Relaxed structures: bilayer TiSeS

The layers stand free in vacuum.

One layer alone (1 S, 1 Se and 1 Ti atoms), relaxed in r2SCAN+rVV10:
3
Lattice="3.4752 0 0 -1.7376 3.0096 0 0 0 25.92" pbc="T T F"
S 0 0 14.475
Ti 0 2.006 15.805
Se 1.738 1.003 17.399
